Relaxed point defects in CuCdGaS3 (Cm)

Each is one defect in a periodic cell, named by the atoms that it adds and removes. Nearby atoms may have rearranged, and its site needn't be the most stable one. Unless it was free, the lattice is the bulk crystal's, which may come from another functional.

One S vacancy (Cd8Cu8Ga8S23), relaxed in r2SCAN:
47
Lattice="2.3674 7.6962 -5.0149 2.3674 -7.6962 -5.0149 -10.4913 0 -4.9887" pbc="T T T"
Cu -5.435 0.002 -14.599
S -2.959 -1.942 -11.965
S -2.954 1.944 -11.96
Ga -5.236 -1.925 -11.839
Ga -5.231 1.927 -11.837
S -5.937 -3.834 -10.653
S -5.934 3.834 -10.651
S -5.914 0 -10.635
Cu -1.618 -1.913 -10.066
Cu -1.606 1.916 -10.061
S -8.567 -5.734 -8.866
S -2.086 -3.83 -8.904
S -2.112 0.002 -8.909
S -2.081 3.83 -8.902
S -8.569 5.738 -8.869
Cd -4.569 -3.85 -8.47
Cd 1.788 -1.983 -8.471
Cd 1.788 1.988 -8.47
Cd -4.565 3.851 -8.469
Cd -4.587 0 -8.41
S 1.136 -3.983 -7.03
S -5.367 -1.95 -6.978
S 1.125 0.001 -7.012
S -5.367 1.951 -6.98
S 1.137 3.986 -7.025
Ga -1.128 -3.853 -6.852
Ga -7.648 -1.945 -6.899
Ga -1.151 0.001 -6.873
Ga -7.648 1.946 -6.899
Ga -1.128 3.853 -6.847
S -1.739 -5.833 -5.744
S -1.784 -1.918 -5.653
S -8.227 0.001 -5.671
S -1.788 1.918 -5.65
S -1.744 5.834 -5.743
Cu -4.022 -1.936 -5.052
Cu -4.029 1.936 -5.054
Cu 2.304 -3.769 -5.044
Cu 2.343 -0.002 -5.028
Cu 2.304 3.772 -5.038
S 1.717 -1.888 -3.86
S -4.51 0.001 -3.945
S 1.718 1.887 -3.861
Cd -6.951 0.002 -3.377
Cd -0.796 -1.463 -3.201
Cd -0.795 1.466 -3.203
Ga -3.221 -0.001 -2.065
